Relaxed point defects in Ti4GeSi3 (P21/m)

Each is one defect in a periodic cell, named by the atoms that it adds and removes. Nearby atoms may have rearranged, and its site needn't be the most stable one. Unless it was free, the lattice is the bulk crystal's, which may come from another functional.

Au in place of one Si atom (AuGe12Si35Ti48), relaxed in PBEsol:
96
Lattice="9.9822 0 0.001 0 10.912 0 9.9676 21.824 13.0205" pbc="T T T"
Si 3.219 0.909 0.329
Si 8.209 0.909 0.284
Si 8.204 4.55 0.288
Si 3.21 4.567 0.251
Si 3.21 8.163 0.251
Si 8.204 8.181 0.288
Ti 10.615 4.549 1.095
Ti 5.61 4.552 1.096
Ti 5.61 8.178 1.096
Ti 10.615 8.182 1.095
Ti 5.651 11.821 1.069
Ti 10.611 11.821 1.097
Ti 3.139 9.911 2.037
Ti 3.139 13.731 2.037
Ti 3.166 6.365 2.065
Ti 8.154 6.365 2.083
Ti 8.163 9.997 2.075
Ti 8.163 13.645 2.075
Ge 5.754 6.365 2.95
Ge 10.751 6.365 2.949
Ge 5.769 9.979 2.952
Ge 10.75 9.999 2.951
Ge 10.75 13.643 2.951
Ge 5.769 13.664 2.952
Au 4.197 11.821 3.54
Si 9.205 11.821 3.547
Si 4.218 8.174 3.559
Si 9.205 8.183 3.559
Si 4.218 15.469 3.559
Si 9.205 15.46 3.559
Ti 6.88 11.821 4.442
Ti 6.834 8.173 4.453
Ti 11.832 8.181 4.452
Ti 11.743 11.821 4.495
Ti 6.834 15.47 4.453
Ti 11.832 15.462 4.452
Ti 4.346 9.928 5.431
Ti 9.33 10.005 5.374
Ti 9.33 13.638 5.374
Ti 4.346 13.715 5.431
Ti 4.34 17.277 5.384
Ti 9.328 17.277 5.376
Si 6.757 13.64 6.234
Si 6.751 17.277 6.245
Si 11.736 17.277 6.242
Si 6.757 20.915 6.234
Si 11.742 13.651 6.253
Si 11.742 20.904 6.253
Si 8.213 11.821 6.789
Si 13.21 11.821 6.774
Si 8.211 15.459 6.792
Si 13.194 15.475 6.82
Si 8.211 19.096 6.792
Si 13.194 19.08 6.82
Ti 15.615 22.733 7.649
Ti 10.616 15.465 7.658
Ti 15.616 15.459 7.656
Ti 10.616 19.09 7.658
Ti 15.616 19.095 7.656
Ti 10.62 22.733 7.658
Ti 8.124 17.277 8.581
Ti 13.11 17.277 8.599
Ti 8.129 20.915 8.578
Ti 13.114 20.922 8.585
Ti 13.114 24.545 8.585
Ti 8.129 24.551 8.578
Si 10.738 17.277 9.464
Si 15.732 17.277 9.462
Si 10.745 20.915 9.461
Si 15.741 20.917 9.463
Si 15.741 24.55 9.463
Si 10.745 24.551 9.461
Ge 9.197 19.097 10.072
Ge 14.194 19.104 10.071
Ge 9.202 22.733 10.075
Ge 14.196 22.733 10.071
Ge 9.197 26.37 10.072
Ge 14.194 26.363 10.071
Ti 11.79 19.096 10.925
Ti 16.784 19.093 10.935
Ti 11.799 22.733 10.933
Ti 16.789 22.733 10.936
Ti 11.79 26.371 10.925
Ti 16.784 26.374 10.935
Ti 9.342 20.911 11.913
Ti 14.328 20.923 11.915
Ti 14.328 24.544 11.915
Ti 9.342 24.556 11.913
Ti 9.328 28.189 11.91
Ti 14.33 28.189 11.895
Si 11.75 24.551 12.722
Si 16.74 24.557 12.723
Si 11.732 28.189 12.712
Si 16.732 28.189 12.726
Si 11.75 31.828 12.722
Si 16.74 31.822 12.723
